Relaxed structures: Cmc21 Si2N2O(010) on I-42d SiO2(101)

1 cell of Si2N2O(010) on 2 of SiO2(101), with [001] along [010]; the film is strained by +0.8% and −1.0% in the plane and −0.1% along its normal. The learned potential PET-MAD placed the film on the substrate, for up to three pairs of terminations. DFT then relaxed up to 6 Å on each side of the interface, with the rest of the substrate held and the rest of the film rigid, and the same atoms of each slab alone.

The strained slab of Cmc21 Si2N2O(010) alone (28 N, 14 O and 28 Si atoms), relaxed in r2SCAN+rVV10:
70
Lattice="4.8856 0 0 0 8.7825 0 0 0 32" pbc="T T F"
O 1.767 6.511 6.523
N 4.467 4.775 7.079
N 4.467 8.246 7.078
Si 1.123 5.171 7.206
Si 1.123 7.85 7.206
N 2.055 4.571 8.448
N 2.055 8.45 8.448
Si 3.745 4.969 8.576
Si 3.745 8.052 8.575
O 3.816 6.511 9.132
O 1.57 2.119 9.328
Si 1.265 0.582 9.701
Si 1.265 3.657 9.701
N 4.478 0.232 9.827
N 4.478 4.007 9.827
N 2.033 0.214 11.197
N 2.033 4.024 11.197
Si 3.717 0.561 11.341
Si 3.717 3.677 11.341
O 3.97 2.119 11.716
O 1.534 6.51 12.065
Si 1.271 4.954 12.431
Si 1.27 8.066 12.43
N 4.473 4.614 12.573
N 4.473 8.408 12.574
N 2.031 4.612 13.943
N 2.029 8.407 13.943
Si 3.714 4.955 14.087
Si 3.713 8.067 14.086
O 3.978 6.511 14.452
O 1.536 2.119 14.807
Si 1.271 0.563 15.173
Si 1.27 3.675 15.172
N 4.473 0.223 15.316
N 4.473 4.016 15.316
N 2.031 0.221 16.686
N 2.029 4.016 16.685
Si 3.714 0.564 16.829
Si 3.713 3.676 16.828
O 3.978 2.12 17.194
O 1.536 6.51 17.549
Si 1.271 4.954 17.915
Si 1.27 8.066 17.914
N 4.473 4.614 18.058
N 4.473 8.408 18.058
N 2.031 4.612 19.428
N 2.029 8.407 19.427
Si 3.714 4.955 19.572
Si 3.713 8.067 19.57
O 3.978 6.511 19.936
O 1.523 2.119 20.283
Si 1.272 0.561 20.658
Si 1.272 3.676 20.658
N 4.475 0.218 20.799
N 4.477 4.022 20.8
N 2.035 0.235 22.169
N 2.034 4.007 22.169
Si 3.707 0.582 22.295
Si 3.707 3.658 22.295
O 4.008 2.12 22.665
O 1.395 6.511 22.855
Si 1.305 4.971 23.415
Si 1.304 8.052 23.414
N 4.502 4.58 23.544
N 4.501 8.442 23.541
Si 3.574 5.175 24.79
Si 3.571 7.847 24.786
N 2.029 4.782 24.913
N 2.027 8.241 24.913
O 4.221 6.513 25.476

The interface (28 N, 54 O and 48 Si atoms), relaxed in r2SCAN+rVV10:
130
Lattice="4.8856 0 0 0 8.7825 0 0 0 53.76" pbc="T T F"
O 3.471 1.872 7.075
O 1.541 0.352 8.381
Si 2.915 1.296 8.365
O 3.87 0.234 9.25
Si 0.502 8.67 9.447
O 2.584 2.355 9.629
O 0.56 7.13 9.963
O 0.92 0.89 11.055
Si 2.225 2.09 11.133
O 3.503 5.454 11.142
Si 4.727 6.505 11.293
O 1.783 3.451 11.861
O 3.39 1.501 12.085
O 4.137 7.806 12.076
Si 2.345 4.954 12.179
O 1.043 5.884 12.152
Si 4.64 0.529 12.265
O 0.527 0.708 13.66
O 2.97 5.099 13.66
Si 0 0.629 15.182
Si 2.443 5.02 15.182
O 1.221 3.969 15.252
O 3.664 8.36 15.252
O 4.359 2.066 15.69
O 1.916 6.458 15.69
O 1.221 0.164 16.128
O 3.664 4.555 16.128
Si 0 3.504 16.198
Si 2.443 7.895 16.198
O 0.527 3.425 17.72
O 2.97 7.816 17.72
Si 0 3.347 19.242
Si 2.443 7.738 19.242
O 3.664 2.295 19.312
O 1.221 6.687 19.312
O 1.916 0.393 19.75
O 4.359 4.784 19.75
O 1.221 2.882 20.188
O 3.664 7.273 20.188
Si 2.443 1.831 20.257
Si 0 6.222 20.257
O 2.97 1.752 21.78
O 0.527 6.143 21.78
Si 0.181 6.081 23.337
Si 2.751 1.714 23.389
O 3.817 5.076 23.402
O 4.647 7.573 23.769
O 1.763 0.534 23.93
O 4.242 1.432 23.91
O 2.23 3.108 24.029
O 1.397 5.578 24.278
Si 0.243 0.186 24.388
Si 2.685 4.61 24.438
O 3.367 4.733 25.91
O 4.836 0.017 25.978
O 4.079 2.435 26.816
Si 4.788 1.035 27.21
Si 3.441 3.855 27.278
O 1.495 1.207 27.67
O 1.878 3.861 27.719
N 4.294 4.419 28.686
N 4.347 0.593 28.816
Si 1.038 3.977 29.087
Si 1.083 1.084 29.253
O 3.849 6.886 29.631
O 1.102 2.562 29.906
Si 3.544 5.337 29.964
Si 3.583 8.436 29.993
N 1.853 5.069 30.134
N 1.913 8.751 30.21
N 4.346 0.005 31.516
N 4.317 4.962 31.479
Si 1.11 5.332 31.671
Si 1.13 8.412 31.713
O 1.36 6.868 32.112
O 3.829 2.49 32.386
Si 3.575 0.935 32.748
Si 3.565 4.046 32.741
N 1.897 0.588 32.908
N 1.881 4.384 32.884
N 4.331 0.597 34.262
N 4.329 4.391 34.261
Si 1.128 0.939 34.406
Si 1.127 4.051 34.404
O 1.393 2.495 34.771
O 3.836 6.886 35.126
Si 3.571 5.33 35.492
Si 3.57 8.442 35.49
N 1.887 0.001 35.635
N 1.887 4.989 35.634
N 4.329 0 37.003
N 4.331 4.988 37.004
Si 1.128 5.33 37.148
Si 1.127 8.443 37.147
O 1.393 6.887 37.513
O 3.836 2.495 37.868
Si 3.571 0.939 38.234
Si 3.57 4.051 38.232
N 1.887 0.598 38.376
N 1.887 4.392 38.377
N 4.331 0.597 39.746
N 4.329 4.391 39.746
Si 1.128 0.939 39.89
Si 1.127 4.051 39.889
O 1.393 2.495 40.255
O 3.836 6.886 40.61
Si 3.571 5.33 40.976
Si 3.57 8.442 40.974
N 1.887 0.001 41.119
N 1.887 4.989 41.118
N 4.331 0.025 42.481
N 4.332 4.965 42.481
Si 1.13 5.315 42.635
Si 1.129 8.456 42.635
O 1.367 6.885 42.997
O 3.887 2.494 43.502
Si 3.57 0.927 43.736
Si 3.569 4.062 43.734
N 1.884 0.622 43.852
N 1.884 4.367 43.852
N 4.356 0.436 45.225
N 4.356 4.555 45.223
Si 1.145 0.894 45.435
Si 1.144 4.095 45.434
O 1.211 2.495 45.721
Si 3.378 5.449 46.266
Si 3.378 8.322 46.267
N 1.866 5.052 46.596
N 1.867 8.724 46.6
O 4.005 6.886 46.689

The strained slab of Cmc21 Si2N2O(010) alone (28 N, 14 O and 28 Si atoms), relaxed in r2SCAN+rVV10:
70
Lattice="4.8856 0 0 0 8.7825 0 0 0 32" pbc="T T F"
O 1.547 2.49 6.995
N 4.323 0.624 7.068
N 4.322 4.358 7.067
Si 0.939 1.047 7.414
Si 0.938 3.934 7.414
O 3.642 6.882 7.958
Si 3.591 5.283 8.251
Si 3.591 8.48 8.252
N 1.917 0.166 8.469
N 1.917 4.815 8.468
N 4.331 5.007 9.832
N 4.332 8.755 9.832
Si 1.131 5.316 9.955
Si 1.131 8.447 9.956
O 1.457 6.881 10.19
O 3.828 2.49 10.681
Si 3.579 0.923 11.052
Si 3.578 4.057 11.052
N 1.893 0.573 11.206
N 1.892 4.407 11.205
N 4.335 0.592 12.572
N 4.333 4.386 12.571
Si 1.132 0.934 12.715
Si 1.131 4.046 12.714
O 1.397 2.491 13.081
O 3.84 6.881 13.436
Si 3.575 5.325 13.802
Si 3.574 8.437 13.8
N 1.891 4.984 13.944
N 1.891 8.778 13.944
N 4.335 4.983 15.314
N 4.333 8.778 15.313
Si 1.132 5.326 15.458
Si 1.131 8.438 15.456
O 1.397 6.882 15.823
O 3.84 2.49 16.178
Si 3.575 0.934 16.544
Si 3.574 4.046 16.542
N 1.891 0.593 16.686
N 1.891 4.387 16.686
N 4.335 0.592 18.056
N 4.333 4.386 18.055
Si 1.132 0.934 18.2
Si 1.131 4.046 18.199
O 1.397 2.491 18.565
O 3.84 6.881 18.92
Si 3.575 5.325 19.286
Si 3.574 8.437 19.284
N 1.891 4.984 19.428
N 1.891 8.778 19.429
N 4.335 0.02 20.791
N 4.336 4.96 20.791
Si 1.134 5.31 20.945
Si 1.133 8.451 20.945
O 1.371 6.88 21.307
O 3.89 2.489 21.812
Si 3.574 0.922 22.046
Si 3.573 4.057 22.044
N 1.888 0.617 22.162
N 1.888 4.362 22.162
N 4.36 0.431 23.535
N 4.36 4.55 23.533
Si 1.149 0.89 23.744
Si 1.147 4.09 23.744
O 1.215 2.49 24.031
Si 3.382 5.444 24.576
Si 3.382 8.318 24.577
N 1.87 5.047 24.906
N 1.871 8.719 24.91
O 4.009 6.881 24.999

The interface (28 N, 54 O and 48 Si atoms), relaxed in r2SCAN+rVV10:
130
Lattice="4.8856 0 0 0 8.7825 0 0 0 53.76" pbc="T T F"
O 2.975 2.514 7.227
Si 2.403 2.222 8.619
O 1.163 1.141 8.796
O 3.547 5.538 8.828
Si 4.617 6.591 9.281
O 4.251 8.094 9.316
O 1.742 3.575 9.404
O 1.177 6.148 9.653
Si 4.835 0.843 9.775
O 3.536 1.757 9.765
Si 2.328 4.968 9.794
O 0.502 0.658 11.286
O 2.955 5.136 11.273
Si 0 0.629 12.82
Si 2.443 5.02 12.82
O 1.221 3.969 12.89
O 3.664 8.36 12.89
O 4.359 2.066 13.328
O 1.916 6.458 13.328
O 1.221 0.164 13.766
Si 0 3.504 13.835
O 3.664 4.555 13.766
Si 2.443 7.895 13.835
O 0.527 3.425 15.358
O 2.97 7.816 15.358
O 3.664 2.295 16.95
Si 0 3.347 16.88
O 1.221 6.687 16.95
Si 2.443 7.738 16.88
O 1.916 0.393 17.388
O 4.359 4.784 17.388
O 1.221 2.882 17.826
O 3.664 7.273 17.826
Si 2.443 1.831 17.895
Si 0 6.222 17.895
O 2.97 1.752 19.418
O 0.527 6.143 19.418
Si 2.443 1.673 20.94
Si 0 6.065 20.94
O 1.221 0.622 21.009
O 3.664 5.013 21.009
O 1.916 3.111 21.448
O 4.359 7.502 21.448
O 3.671 1.198 21.901
Si 2.433 4.568 21.936
O 1.215 5.61 21.869
Si 0.012 0.138 21.976
O 2.929 4.643 23.464
O 0.563 8.68 23.484
O 0.738 4.22 24.845
Si 2.265 4.763 24.931
Si 0.314 0.195 25.055
O 4.685 1.719 25.057
O 2.321 6.245 25.547
Si 4.675 3.192 25.661
O 4.125 7.999 25.732
O 3.168 3.748 25.812
O 1.644 8.767 25.958
Si 2.69 7.601 26.367
O 0.37 3.093 27.167
O 0.695 5.803 27.608
N 2.976 7.487 28.09
Si 0.262 4.297 28.212
Si 4.397 6.577 28.479
N 3.666 4.95 28.703
N 0.438 7.659 29.499
N 1.071 3.845 29.614
Si 2.146 7.459 29.658
Si 2.593 4.552 29.946
O 0.236 1.461 30.373
O 2.317 6.059 30.5
Si 4.703 8.72 30.718
Si 0.126 3.021 30.803
N 2.998 8.498 30.794
N 3.355 3.455 31.003
N 0.653 8.39 32.235
N 0.814 3.373 32.326
Si 2.488 3.028 32.447
Si 2.352 8.716 32.391
O 2.701 1.467 32.798
O 0.238 5.896 33.133
Si 4.861 4.343 33.504
Si 4.861 7.455 33.502
N 3.178 4.003 33.646
N 3.178 7.796 33.647
N 0.736 4.001 35.016
N 0.734 7.796 35.016
Si 2.418 4.344 35.16
Si 2.418 7.456 35.159
O 2.683 5.9 35.525
O 0.241 1.508 35.88
Si 4.861 3.064 36.245
Si 4.861 8.734 36.246
N 3.178 3.405 36.389
N 3.178 8.394 36.388
N 0.734 3.405 37.758
N 0.736 8.393 37.758
Si 2.418 3.065 37.901
Si 2.418 8.735 37.902
O 2.683 1.509 38.267
O 0.241 5.899 38.622
Si 4.861 4.343 38.988
Si 4.861 7.455 38.987
N 3.178 4.003 39.13
N 3.178 7.796 39.131
N 0.736 4.001 40.5
N 0.734 7.796 40.5
Si 2.418 4.344 40.644
Si 2.418 7.456 40.643
O 2.683 5.9 41.009
O 0.228 1.508 41.356
Si 4.863 3.065 41.73
Si 4.862 8.733 41.731
N 3.182 3.411 41.873
N 3.18 8.389 41.871
N 0.739 3.396 43.242
N 0.74 8.407 43.241
Si 2.412 3.047 43.368
Si 2.412 8.754 43.368
O 2.713 1.509 43.737
O 0.1 5.9 43.928
Si 0.01 4.36 44.488
Si 0.009 7.441 44.487
N 3.207 3.969 44.617
N 3.206 7.831 44.614
Si 2.279 4.564 45.863
Si 2.276 7.236 45.859
N 0.734 4.17 45.985
N 0.732 7.63 45.986
O 2.926 5.902 46.548
